Relaxed structures: GaSb/Cd0.3125Mg0.6875Se on GaSb(110)

Each layer is strained to the substrate's lattice, and an alloy is one quasirandom cell.

Bulk Cd0.3125Mg0.6875Se, strained in its (110) plane (5 Cd, 11 Mg and 16 Se atoms), relaxed in r2SCAN+rVV10:
32
Lattice="8.6394 0 0 0 12.218 0 0 0 8.3159" pbc="T T T"
Se 6.475 4.616 1.038
Mg 4.326 6.088 1.037
Mg 8.634 6.087 1.036
Se 6.486 10.62 1.034
Se 2.164 10.666 0.994
Cd 4.339 12.204 1.048
Cd 8.633 12.202 1.046
Se 2.166 4.655 1.092
Se 0.002 1.643 3.122
Mg 2.184 3.054 3.119
Mg 6.469 3.078 3.12
Se 4.388 7.606 3.118
Se 8.59 7.611 3.121
Cd 2.172 9.097 3.136
Mg 6.488 9.129 3.123
Se 4.33 1.591 3.173
Se 2.163 4.665 5.136
Se 6.478 4.622 5.198
Mg 4.327 6.088 5.198
Mg 8.633 6.087 5.2
Se 6.42 10.654 5.2
Mg 4.324 12.195 5.195
Cd 8.618 12.179 5.187
Se 2.203 10.703 5.257
Se 4.37 1.564 7.225
Se 8.58 1.611 7.27
Cd 2.167 3.07 7.267
Mg 6.457 3.089 7.274
Se 4.311 7.628 7.276
Se 8.632 7.638 7.273
Mg 2.157 9.088 7.274
Mg 6.462 9.095 7.27

A superlattice of the two layers (10 Cd, 32 Ga, 22 Mg, 32 Sb and 32 Se atoms), relaxed in r2SCAN:
128
Lattice="8.6394 0 0 0 12.218 0 0 0 33.9106" pbc="T T T"
Sb 6.477 4.69 1.025
Sb 2.156 10.804 1.027
Sb 6.483 10.788 1.031
Ga 4.325 0.083 1.12
Ga 8.633 0.091 1.14
Sb 2.162 4.753 1.11
Ga 4.346 6.228 1.136
Ga 8.612 6.226 1.123
Sb 4.324 1.732 3.199
Sb 8.634 1.735 3.215
Ga 6.478 3.279 3.244
Sb 4.321 7.858 3.221
Sb 8.638 7.852 3.215
Ga 2.158 9.392 3.24
Ga 2.16 3.258 3.271
Ga 6.481 9.391 3.253
Ga 0.001 0.206 5.376
Ga 4.319 0.206 5.366
Sb 2.161 4.781 5.426
Sb 6.479 4.783 5.412
Ga 0.001 6.308 5.37
Ga 4.319 6.311 5.373
Sb 2.16 10.893 5.412
Sb 6.48 10.897 5.419
Sb 0.001 1.734 7.538
Sb 4.32 1.731 7.534
Sb 0.001 7.836 7.537
Sb 4.32 7.837 7.539
Ga 2.162 3.258 7.585
Ga 6.479 3.259 7.573
Ga 2.161 9.364 7.57
Ga 6.48 9.363 7.574
Ga 0 0.199 9.687
Ga 4.321 0.199 9.687
Sb 2.161 4.786 9.742
Sb 6.48 4.785 9.734
Ga 0 6.313 9.701
Ga 4.321 6.313 9.701
Sb 2.16 10.892 9.729
Sb 6.481 10.891 9.735
Sb 0 1.726 11.844
Sb 4.322 1.724 11.848
Ga 2.162 3.252 11.903
Ga 6.48 3.254 11.899
Sb 0.001 7.843 11.859
Sb 4.321 7.844 11.857
Ga 2.161 9.37 11.898
Ga 6.481 9.371 11.906
Ga 0 0.207 13.997
Ga 4.321 0.207 14.004
Sb 2.161 4.807 14.05
Sb 6.48 4.81 14.048
Ga 0.002 6.343 14.029
Ga 4.32 6.344 14.026
Sb 2.16 10.893 14.069
Sb 6.481 10.891 14.081
Ga 6.48 3.198 16.146
Sb 0 1.694 16.163
Sb 4.322 1.692 16.175
Ga 2.162 3.199 16.151
Sb 4.319 7.74 16.248
Ga 2.161 9.25 16.152
Ga 6.482 9.245 16.167
Sb 0.004 7.738 16.254
Se 2.162 4.449 18.334
Se 6.479 4.44 18.337
Se 2.162 10.547 18.288
Se 6.479 10.506 18.335
Cd 4.337 12.135 18.296
Cd 8.625 12.125 18.269
Mg 4.324 5.91 18.375
Mg 8.636 5.911 18.388
Mg 2.17 2.849 20.405
Mg 6.469 2.854 20.424
Cd 2.166 8.894 20.383
Mg 6.475 8.921 20.385
Se 4.32 1.42 20.524
Se 8.638 1.458 20.456
Se 4.383 7.406 20.454
Se 8.579 7.419 20.464
Se 2.162 4.489 22.399
Se 6.479 4.428 22.478
Mg 4.337 5.895 22.528
Mg 8.623 5.893 22.53
Se 2.211 10.503 22.514
Se 6.42 10.454 22.457
Mg 4.33 11.998 22.502
Cd 8.621 11.976 22.498
Se 4.377 1.366 24.529
Cd 2.173 2.88 24.528
Mg 6.469 2.887 24.544
Mg 2.162 8.9 24.53
Mg 6.476 8.909 24.526
Se 8.585 1.412 24.579
Se 4.321 7.444 24.583
Se 8.637 7.451 24.581
Se 6.475 4.417 26.616
Mg 4.333 5.892 26.645
Mg 8.624 5.892 26.645
Se 6.48 10.415 26.614
Se 2.161 10.466 26.568
Se 2.163 4.468 26.67
Cd 4.336 12.008 26.671
Cd 8.626 12.001 26.673
Se 8.636 1.448 28.749
Mg 2.168 2.87 28.693
Mg 6.469 2.875 28.683
Se 4.386 7.389 28.739
Se 8.575 7.398 28.74
Cd 2.164 8.876 28.687
Mg 6.476 8.91 28.686
Se 4.32 1.41 28.792
Se 2.161 4.475 30.696
Se 6.417 10.48 30.717
Se 6.478 4.412 30.752
Mg 4.331 5.867 30.816
Mg 8.628 5.864 30.812
Se 2.21 10.514 30.782
Mg 4.322 12.001 30.799
Cd 8.624 11.982 30.822
Mg 6.464 2.865 32.803
Se 8.634 7.504 32.848
Mg 2.16 8.96 32.824
Mg 6.474 8.973 32.801
Se 4.352 1.361 32.862
Se 8.609 1.415 32.925
Cd 2.179 2.966 32.914
Se 4.321 7.497 32.86
